Relaxed structures from a DFT study of the intrinsic stacking fault on (111) in a random fcc Cu0.917Pt0.083 alloy

They can include metastable forms and reference structures, such as a clean host or a free molecule. Learned potentials proposed many of the starting structures, and made any amorphous part.

The alloy (Cu66Pt6), relaxed in r2SCAN:
72
Lattice="7.6709 -4.4288 0 0 8.8576 0 1.2785 0.7381 12.531" pbc="T T T"
Cu 7.647 -1.515 1.046
Cu 1.257 0.732 1.015
Cu 3.86 0.725 1.019
Cu 2.569 2.951 1.012
Cu 3.868 5.18 1.045
Cu 2.58 7.414 1.047
Cu 5.123 -1.498 1.051
Cu 6.367 0.708 1.085
Cu 5.104 2.972 1.086
Cu 7.657 2.988 1.081
Pt 1.277 5.175 1.052
Cu 6.383 5.16 1.055
Cu 7.631 -2.973 3.136
Cu 3.867 -0.765 3.119
Cu 6.386 -0.754 3.136
Pt 2.555 1.463 3.117
Cu 5.148 1.475 3.13
Cu 1.228 3.683 3.146
Cu 3.866 3.72 3.109
Cu 6.384 3.694 3.149
Cu 2.579 5.949 3.143
Cu 5.125 5.908 3.134
Cu 1.246 8.089 3.131
Cu 7.644 1.482 3.175
Cu 6.4 -2.218 5.218
Cu 2.517 -0.057 5.195
Cu 5.143 -0.015 5.176
Cu 7.637 -0.007 5.233
Cu 3.881 2.226 5.198
Cu 6.397 2.219 5.219
Pt 2.559 4.441 5.241
Cu 5.151 4.449 5.221
Cu 7.653 4.419 5.224
Cu 1.242 6.658 5.233
Cu 3.865 6.674 5.221
Cu 1.245 2.185 5.251
Cu 5.142 -1.505 7.302
Cu 7.669 -1.487 7.313
Cu 1.228 0.724 7.307
Pt 3.804 0.709 7.251
Cu 6.422 0.726 7.284
Cu 5.123 2.995 7.281
Cu 7.657 2.953 7.303
Cu 1.259 5.165 7.344
Cu 3.86 5.188 7.344
Cu 6.397 5.181 7.299
Cu 2.527 7.337 7.303
Cu 2.53 2.963 7.354
Cu 7.674 -2.945 9.397
Cu 3.829 -0.771 9.406
Cu 6.43 -0.77 9.402
Cu 2.522 1.48 9.418
Pt 5.143 1.498 9.441
Cu 7.72 1.46 9.366
Cu 1.278 3.68 9.407
Cu 3.824 3.738 9.405
Cu 6.404 3.752 9.358
Cu 2.563 5.906 9.4
Cu 5.121 5.923 9.394
Cu 1.29 8.124 9.362
Cu 5.122 -1.472 11.488
Cu 7.675 -1.496 11.493
Cu 3.83 0.739 11.521
Cu 6.404 0.686 11.537
Cu 1.292 0.768 11.493
Cu 2.552 2.953 11.483
Cu 5.084 2.992 11.528
Pt 7.664 2.961 11.491
Cu 1.287 5.12 11.462
Cu 3.846 5.182 11.458
Cu 6.374 5.207 11.488
Cu 2.593 7.41 11.463

The alloy (Cu66Pt6), relaxed in r2SCAN:
72
Lattice="7.6711 -4.4289 0 0 8.8578 0 -1.2785 0.7381 12.5397" pbc="T T T"
Cu 6.35 -0.69 1.024
Cu 1.321 3.73 1.028
Cu 0.002 5.922 1.027
Cu 1.325 -0.764 1.096
Cu 3.836 -0.728 1.062
Pt 0.005 1.52 1.135
Cu 2.605 1.485 1.067
Cu 5.107 1.486 1.059
Cu 3.846 3.693 1.051
Cu 6.376 3.666 1.082
Cu 2.575 5.909 1.055
Cu 5.071 5.917 1.053
Cu 3.815 -2.196 3.135
Cu 3.835 2.224 3.145
Cu 6.373 2.238 3.149
Cu 2.588 4.428 3.134
Cu 5.091 4.422 3.11
Cu 1.304 6.657 3.147
Cu 6.314 -2.19 3.169
Cu 2.569 0.009 3.163
Cu 5.065 0.026 3.154
Cu 1.326 2.208 3.215
Pt -0.008 4.434 3.153
Cu 0.033 8.815 3.169
Cu 2.56 -1.446 5.211
Cu 5.081 -1.429 5.242
Cu 3.823 0.76 5.243
Cu 2.557 2.944 5.239
Cu 5.094 2.923 5.22
Cu 1.278 5.158 5.242
Cu 3.812 5.165 5.183
Pt 6.392 5.161 5.238
Cu 0.02 7.343 5.237
Cu 1.309 0.737 5.258
Cu 6.362 0.75 5.273
Cu 0.008 2.968 5.293
Cu 5.132 -2.893 7.317
Cu 1.271 -0.721 7.327
Cu 3.842 -0.693 7.332
Cu 6.386 -0.722 7.344
Cu 2.548 1.468 7.334
Cu 5.105 1.468 7.328
Cu 3.812 3.635 7.266
Cu 6.417 3.629 7.304
Cu 1.257 3.654 7.35
Cu -0.029 5.886 7.338
Pt 2.554 5.905 7.326
Cu 0.02 1.481 7.361
Pt 5.081 4.388 9.341
Cu 3.833 -2.171 9.448
Cu 6.406 -2.177 9.397
Cu 2.556 -0.006 9.414
Cu 5.115 0.005 9.417
Cu 1.275 2.194 9.424
Cu 3.805 2.164 9.406
Cu 6.409 2.165 9.416
Cu -0.003 4.422 9.423
Cu 2.51 4.393 9.445
Cu 1.271 6.639 9.449
Cu 0.042 8.826 9.381
Pt 6.434 -3.705 11.505
Cu 2.563 -1.471 11.512
Cu 5.101 -1.436 11.494
Cu 1.338 0.729 11.505
Cu 3.831 0.736 11.493
Cu 6.4 0.74 11.5
Cu 2.558 2.946 11.506
Cu 5.099 2.906 11.515
Cu 0.043 2.988 11.491
Cu 1.289 5.166 11.507
Cu 3.802 5.167 11.52
Cu 0.038 7.336 11.51

The alloy (Cu66Pt6), relaxed in r2SCAN:
72
Lattice="7.6711 -4.4289 0 0 8.8578 0 0 -1.4763 12.5511" pbc="T T T"
Cu 7.663 -1.436 1.034
Cu 3.907 0.732 1.04
Cu 6.402 0.73 1.033
Cu 2.602 2.995 1.029
Cu 5.119 2.954 1.039
Cu 1.292 5.167 1.048
Cu 6.365 -3.68 1.067
Cu 2.603 -1.518 1.054
Cu 5.129 -1.474 1.05
Pt 1.344 0.735 1.056
Cu 7.67 2.904 1.062
Cu 3.85 5.174 1.05
Cu 7.647 -4.43 3.137
Cu 3.852 -2.208 3.146
Cu 5.108 0.006 3.139
Cu 7.645 0.053 3.137
Cu 3.872 2.226 3.128
Cu 6.37 2.211 3.101
Cu 5.119 4.445 3.134
Cu 2.594 4.476 3.14
Cu 1.305 6.632 3.11
Cu 6.352 -2.186 3.154
Cu 2.596 -0.021 3.188
Pt 1.276 2.279 3.225
Cu 6.376 -3.645 5.235
Cu 2.587 -1.483 5.238
Cu 5.098 -1.456 5.244
Cu 3.826 0.727 5.228
Cu 6.364 0.711 5.217
Cu 5.09 2.951 5.192
Cu 1.297 5.129 5.223
Cu 3.849 5.194 5.212
Pt 0.003 7.371 5.224
Cu 7.627 -1.446 5.304
Cu 1.288 0.755 5.299
Cu 2.568 2.963 5.279
Cu 5.124 -2.908 7.327
Cu 7.663 -2.929 7.348
Cu 1.295 -0.733 7.35
Cu 3.817 -0.747 7.328
Cu 6.371 -0.741 7.34
Cu 5.076 1.414 7.254
Pt 3.837 3.698 7.35
Cu 6.412 3.748 7.311
Cu 0.013 5.845 7.302
Cu 2.544 5.924 7.32
Cu 2.533 1.445 7.352
Cu 1.249 3.682 7.352
Pt 6.333 2.173 9.335
Cu 3.834 -2.226 9.408
Cu 6.389 -2.21 9.422
Cu 5.07 -0.055 9.416
Cu 0.003 0.041 9.387
Cu 2.545 -0.02 9.417
Cu 1.267 2.213 9.428
Cu 0.005 4.383 9.424
Cu 1.307 6.616 9.376
Cu 3.772 2.175 9.457
Cu 2.542 4.432 9.463
Cu 5.114 4.477 9.463
Cu 6.38 -3.646 11.513
Cu 2.612 -1.507 11.466
Cu 5.121 -1.493 11.499
Cu 3.832 0.722 11.509
Cu 6.368 0.686 11.516
Cu 1.302 0.78 11.476
Pt 7.668 2.942 11.478
Cu 0.007 2.951 11.508
Cu 2.555 2.955 11.517
Cu 5.067 2.952 11.527
Cu 1.304 5.122 11.513
Cu 3.845 5.165 11.52

The alloy (Cu66Pt6), relaxed in r2SCAN:
72
Lattice="7.6711 -4.4289 0 0 8.8578 0 1.2785 0.7381 12.5323" pbc="T T T"
Cu 7.644 -1.44 1.019
Cu 3.91 0.746 1.048
Cu 6.405 0.738 1.043
Cu 2.625 2.996 1.016
Cu 1.288 5.188 1.015
Cu 3.841 5.18 1.048
Cu 5.114 -1.469 1.051
Pt 1.343 0.774 1.113
Cu 7.673 2.921 1.08
Cu 5.135 2.953 1.057
Cu 6.355 5.185 1.081
Cu 2.592 7.36 1.054
Cu 7.611 -2.949 3.147
Cu 3.851 -0.729 3.139
Cu 6.358 -0.727 3.135
Cu 5.153 1.48 3.137
Cu 7.661 1.502 3.136
Pt 1.292 3.713 3.141
Cu 3.892 3.705 3.132
Cu 6.392 3.688 3.142
Cu 2.578 5.941 3.133
Cu 5.095 5.919 3.13
Cu 1.287 8.084 3.148
Cu 2.664 1.494 3.171
Cu 5.106 -1.46 5.205
Pt 1.281 0.731 5.234
Cu 3.882 0.738 5.246
Cu 6.386 0.744 5.239
Cu 5.106 2.934 5.218
Cu 7.654 2.914 5.225
Cu 3.813 5.154 5.2
Cu 6.35 5.155 5.192
Cu 2.576 7.346 5.235
Cu 7.635 -1.444 5.267
Cu 2.587 2.977 5.276
Cu 1.266 5.179 5.27
Cu 7.679 -2.907 7.325
Cu 3.819 -0.713 7.326
Cu 6.389 -0.701 7.336
Cu 5.106 1.465 7.33
Cu 7.657 1.463 7.328
Cu 6.361 3.628 7.259
Cu 1.272 3.702 7.336
Cu 3.811 3.656 7.335
Cu 2.519 5.889 7.33
Pt 5.094 5.903 7.325
Cu 1.291 8.069 7.311
Cu 2.575 1.484 7.355
Cu 6.376 -2.175 9.447
Cu 2.585 -0.019 9.387
Cu 5.106 -0.006 9.418
Cu 7.664 0 9.41
Cu 3.827 2.199 9.411
Cu 6.356 2.158 9.41
Cu 1.28 2.254 9.39
Cu 2.543 4.424 9.412
Cu 5.051 4.393 9.442
Pt 7.616 4.387 9.354
Cu 1.282 6.598 9.408
Cu 3.812 6.648 9.443
Cu 5.111 -1.474 11.508
Cu 7.645 -1.432 11.499
Pt 1.277 0.743 11.502
Cu 3.888 0.729 11.48
Cu 6.4 0.727 11.495
Cu 5.121 2.944 11.495
Cu 7.654 2.902 11.519
Cu 2.582 2.999 11.471
Cu 1.28 5.17 11.485
Cu 3.832 5.175 11.493
Cu 6.341 5.168 11.527
Cu 2.578 7.345 11.498

The alloy (Cu66Pt6), relaxed in r2SCAN:
72
Lattice="7.6711 -4.4289 0 0 8.8578 0 -1.2785 0.7381 12.5405" pbc="T T T"
Cu 3.902 0.742 1.05
Cu 6.401 0.74 1.04
Cu -0.035 2.985 1.004
Cu 2.622 2.987 1.015
Cu 5.132 2.951 1.048
Cu 1.284 5.188 1.011
Cu 2.595 7.354 1.048
Cu 5.115 -1.472 1.051
Pt 1.339 0.767 1.102
Cu 3.845 5.175 1.052
Cu 6.355 5.185 1.072
Cu 0.001 7.349 1.07
Cu 5.109 -2.944 3.129
Cu 3.856 -0.735 3.133
Cu 6.36 -0.722 3.129
Cu -0.046 1.489 3.137
Cu 5.132 1.476 3.13
Pt 1.282 3.696 3.12
Cu 3.882 3.688 3.129
Cu 6.379 3.678 3.108
Cu -0.014 5.928 3.13
Cu 2.59 5.926 3.124
Cu 1.32 8.084 3.14
Cu 2.624 1.463 3.196
Cu 3.859 -2.202 5.193
Cu 6.382 -2.172 5.219
Pt 0.007 -0.003 5.226
Cu 2.602 -0.013 5.246
Cu 5.117 0.006 5.225
Cu 3.851 2.191 5.227
Cu 6.37 2.187 5.22
Cu 2.576 4.422 5.216
Cu 5.086 4.426 5.211
Cu 1.293 6.616 5.196
Cu 1.311 2.235 5.271
Cu -0.016 4.44 5.252
Cu 5.146 -2.925 7.271
Cu 3.858 -0.713 7.333
Cu 6.388 -0.717 7.322
Cu -0.004 1.499 7.347
Cu 2.549 1.453 7.332
Cu 5.103 1.465 7.323
Cu 3.8 3.623 7.263
Cu 1.247 3.661 7.337
Cu 6.375 3.671 7.307
Cu -0.042 5.906 7.32
Pt 2.551 5.904 7.336
Cu 1.273 -0.719 7.364
Cu 6.386 -2.169 9.378
Cu 2.555 -0.009 9.429
Cu 5.108 0.009 9.414
Cu 1.266 2.201 9.413
Cu 3.793 2.161 9.409
Cu 6.392 2.179 9.409
Cu -0.018 4.435 9.409
Pt 5.046 4.4 9.351
Cu 0.019 8.844 9.388
Cu 3.82 -2.168 9.454
Cu 2.485 4.395 9.453
Cu 1.252 6.647 9.453
Pt 6.384 -3.682 11.497
Cu 5.084 -1.428 11.497
Cu 1.326 0.728 11.48
Cu 3.839 0.73 11.505
Cu 6.391 0.744 11.486
Cu 2.562 2.942 11.5
Cu 5.094 2.906 11.515
Cu 0.02 3.001 11.468
Cu 1.272 5.174 11.505
Cu 3.779 5.17 11.531
Cu 0.017 7.348 11.501
Cu 2.553 7.38 11.516

The alloy (Cu66Pt6), relaxed in r2SCAN:
72
Lattice="7.6711 -4.4289 0 0 8.8578 0 0 -1.4763 12.5451" pbc="T T T"
Cu 2.588 -1.506 1.044
Cu 5.111 -1.47 1.04
Cu 7.636 -1.445 1.005
Cu 6.4 0.739 1.047
Cu 2.618 2.985 1.003
Cu 5.133 2.951 1.042
Cu 1.285 5.184 1.007
Cu 3.842 5.175 1.039
Cu 6.351 -3.674 1.069
Cu 3.898 0.746 1.051
Pt 1.333 0.763 1.112
Cu 0.003 7.344 1.075
Cu 5.103 -2.934 3.12
Cu 7.615 -2.934 3.142
Cu 3.847 -0.732 3.124
Cu 6.354 -0.723 3.125
Cu 5.13 1.483 3.13
Cu 7.663 1.497 3.132
Pt 1.287 3.696 3.122
Cu 3.881 3.695 3.11
Cu 6.38 3.681 3.106
Cu 2.586 5.927 3.124
Cu 1.32 -0.78 3.154
Cu 2.624 1.472 3.195
Cu 3.838 -2.181 5.183
Cu 6.364 -2.177 5.227
Pt 0.005 0.003 5.227
Cu 2.598 0.006 5.243
Cu 5.1 0.011 5.204
Cu 7.65 -0.003 5.236
Cu 3.846 2.216 5.221
Cu 6.383 2.187 5.202
Cu 2.564 4.428 5.212
Cu 5.096 4.434 5.174
Cu 1.303 6.609 5.226
Cu 1.298 2.233 5.269
Cu 7.656 -1.487 7.323
Cu 2.551 -1.439 7.318
Cu 5.118 -1.443 7.309
Cu 3.839 0.748 7.322
Cu 6.382 0.696 7.252
Cu 2.535 2.93 7.325
Cu 5.103 2.932 7.25
Cu 1.241 5.142 7.315
Pt 3.826 5.177 7.31
Cu 0.017 7.355 7.303
Cu 6.413 -3.677 7.352
Cu 1.303 0.75 7.354
Cu 3.83 -2.205 9.45
Cu 6.382 -2.22 9.415
Cu 5.078 -0.051 9.415
Cu 0.008 0.026 9.388
Cu 2.559 0.002 9.416
Cu 7.669 -0.049 9.401
Cu 1.261 2.216 9.414
Cu 3.772 2.206 9.408
Pt 6.335 2.172 9.352
Cu 2.533 4.418 9.441
Cu 5.088 4.45 9.449
Cu 1.308 6.63 9.382
Cu 6.363 -3.653 11.502
Cu 2.604 -1.479 11.493
Cu 5.12 -1.482 11.513
Cu 7.665 -1.477 11.49
Cu 3.844 0.735 11.497
Cu 6.377 0.684 11.526
Cu 1.296 0.779 11.477
Pt 7.664 2.948 11.506
Cu 2.552 2.956 11.498
Cu 5.059 2.95 11.525
Cu 1.295 5.126 11.498
Cu 3.827 5.164 11.512

The alloy (Cu66Pt6), relaxed in r2SCAN:
72
Lattice="7.6711 -4.4289 0 0 8.8578 0 1.2785 0.7381 12.5296" pbc="T T T"
Cu 5.103 -1.473 1.049
Cu 7.625 -1.452 1.015
Cu 2.598 2.981 1.025
Cu 1.275 5.179 1.017
Cu 3.833 5.175 1.046
Cu 2.582 7.35 1.049
Pt 1.308 0.747 1.1
Cu 3.885 0.734 1.059
Cu 6.389 0.732 1.057
Cu 5.122 2.948 1.051
Cu 7.665 2.912 1.068
Cu 6.346 5.178 1.062
Cu 7.609 -2.941 3.14
Cu 3.844 -0.736 3.137
Cu 6.346 -0.723 3.134
Cu 5.117 1.48 3.134
Cu 7.65 1.498 3.134
Pt 1.27 3.698 3.138
Cu 3.868 3.692 3.118
Cu 6.373 3.677 3.103
Cu 2.582 5.925 3.124
Cu 5.099 5.916 3.119
Cu 2.607 1.467 3.187
Cu 1.312 8.072 3.15
Cu 6.37 -2.173 5.221
Cu 2.596 0 5.234
Cu 5.107 0.019 5.219
Cu 3.848 2.213 5.227
Cu 6.377 2.185 5.212
Cu 2.564 4.426 5.219
Cu 5.098 4.425 5.172
Pt 7.676 4.423 5.225
Cu 1.301 6.607 5.22
Cu 3.844 6.675 5.185
Cu 7.642 0.013 5.255
Cu 1.294 2.232 5.271
Cu 7.667 -1.452 7.317
Cu 5.128 -1.427 7.306
Cu 3.842 0.743 7.304
Cu 6.389 0.735 7.307
Cu 1.304 0.75 7.335
Cu 2.549 2.93 7.319
Cu 5.119 2.915 7.282
Cu 7.696 2.899 7.298
Cu 1.254 5.155 7.315
Pt 3.841 5.177 7.303
Cu 6.413 5.219 7.308
Cu 2.557 7.406 7.301
Cu 7.664 -2.898 9.356
Cu 3.839 -0.734 9.393
Cu 6.384 -0.724 9.399
Cu 5.101 1.442 9.396
Cu 7.688 1.431 9.399
Cu 2.572 1.474 9.361
Cu 1.274 3.688 9.402
Cu 3.807 3.672 9.427
Pt 6.405 3.681 9.402
Cu 2.551 5.897 9.425
Cu 5.11 5.955 9.433
Cu 1.319 8.079 9.352
Pt 1.245 0.717 11.437
Cu 5.104 -1.466 11.495
Cu 7.631 -1.443 11.481
Cu 3.871 0.729 11.471
Cu 6.392 0.727 11.495
Cu 5.105 2.94 11.526
Cu 7.663 2.889 11.527
Cu 2.564 2.979 11.471
Cu 1.275 5.155 11.485
Cu 3.827 5.17 11.491
Cu 6.337 5.182 11.527
Cu 2.573 7.338 11.485
